Relaxed crystal structures

CsSnF3 (R3m), relaxed in LDA:
{"group": "R3m", "cell": {"a": 6.786, "c": 7.582}, "sites": [["Cs", "3a", 0, 0, 0], ["Sn", "3a", 0, 0, 0.5094], ["F", "9b", 0.1376, 0.2752, 0.3303]]}

CsAuF4 (I-4m2), relaxed in r2SCAN:
{"group": "I-4m2", "cell": {"a": 7.385, "c": 6.082}, "sites": [["Cs", "2c", 0, 0.5, 0.25], ["Au", "2a", 0, 0, 0], ["F", "8g", 0.1845, 0.1845, 0]]}

CsAu2F7 (Aea2), relaxed in r2SCAN:
{"group": "Aea2", "cell": {"a": 11.064, "b": 7.62, "c": 9.034}, "sites": [["Cs", "4a", 0, 0, 0.927], ["Au", "8b", 0.1509, -0.0297, 0.336], ["F", "4a", 0, 0, 0.459], ["F", "8b", 0.2087, 0.429, 0.2205], ["F", "8b", 0.2392, 0.1415, 0.4489], ["F", "8b", 0.9427, 0.1939, 0.2206]]}

CsAu2F7 (Cc), relaxed in r2SCAN:
{"group": "Cc", "cell": {"a": 8.823, "b": 7.869, "c": 11.253, "beta": 103.12}, "sites": [["Cs", "4a", 0, 0.19, 0], ["Au", "4a", 0.0557, 0.3149, 0.3648], ["Au", "4a", 0.0918, 0.2224, 0.6683], ["F", "4a", 0.1549, 0.3645, 0.2358], ["F", "4a", 0.1731, 0.4896, 0.4656], ["F", "4a", 0.2295, 0.1112, 0.5816], ["F", "4a", 0.2139, 0.1534, 0.8222], ["F", "4a", 0.4474, 0.3697, 0.7693], ["F", "4a", 0.453, 0.227, 0.005], ["F", "4a", 0.4504, 0.1646, 0.2486]]}

CsAu2F7 (Cc), relaxed in LDA:
{"group": "Cc", "cell": {"a": 8.534, "b": 7.372, "c": 10.908, "beta": 101.62}, "sites": [["Cs", "4a", 0, 0.1873, 0], ["Au", "4a", 0.0626, 0.3071, 0.3638], ["Au", "4a", 0.0996, 0.224, 0.6723], ["F", "4a", 0.1655, 0.3605, 0.2306], ["F", "4a", 0.1799, 0.4911, 0.4666], ["F", "4a", 0.2418, 0.1044, 0.5836], ["F", "4a", 0.2267, 0.1625, 0.8289], ["F", "4a", 0.455, 0.3888, 0.7669], ["F", "4a", 0.4564, 0.2369, 0.0078], ["F", "4a", 0.4539, 0.1533, 0.2544]]}

CsAu2F7 (C2), relaxed in r2SCAN:
{"group": "C2", "cell": {"a": 12.047, "b": 7.842, "c": 5.159, "beta": 122.41}, "sites": [["Cs", "2a", 0, 0.925, 0], ["Au", "4c", 0.1743, 0.4173, 0.1487], ["F", "2a", 0, 0.5278, 0], ["F", "4c", 0.343, 0.3262, 0.2829], ["F", "4c", 0.255, 0.5955, 0.4509], ["F", "4c", 0.0899, 0.242, 0.8461]]}

CsAu2F7 (P1), relaxed in r2SCAN:
{"group": "P1", "cell": {"a": 6.775, "b": 7.81, "c": 4.509, "alpha": 122.39, "beta": 102.43, "gamma": 72.43}, "sites": [["Cs", "1a", 0.11, 0.95, 0.05], ["Au", "1a", 0.8673, 0.5609, 0.0946], ["Au", "1a", 0.4916, 0.2778, 0.855], ["F", "1a", 0.5715, 0.5404, -0.0117], ["F", "1a", 0.1448, 0.5973, 0.2131], ["F", "1a", 0.4054, 1.0347, 0.7288], ["F", "1a", 0.7825, 0.8585, 0.3705], ["F", "1a", 0.2939, 0.3137, 0.5044], ["F", "1a", 0.9561, 0.2641, 0.8129], ["F", "1a", 0.6882, 0.2552, 0.2176]]}

CsAgF4 (I-4m2), relaxed in r2SCAN:
{"group": "I-4m2", "cell": {"a": 7.37, "c": 6.059}, "sites": [["Cs", "2c", 0, 0.5, 0.25], ["Ag", "2a", 0, 0, 0], ["F", "8g", 0.1834, 0.1834, 0]]}

CsRbPb2F6 (R3), relaxed in r2SCAN:
{"group": "R3", "cell": {"a": 6.857, "c": 15.754}, "sites": [["Cs", "3a", 0, 0, 0.265], ["Rb", "3a", 0, 0, 0.7749], ["Pb", "3a", 0, 0, 0.0177], ["Pb", "3a", 0, 0, 0.5163], ["F", "9b", 0.4602, 0.0469, 0.2555], ["F", "9b", 0.9543, 0.564, 0.7565]]}
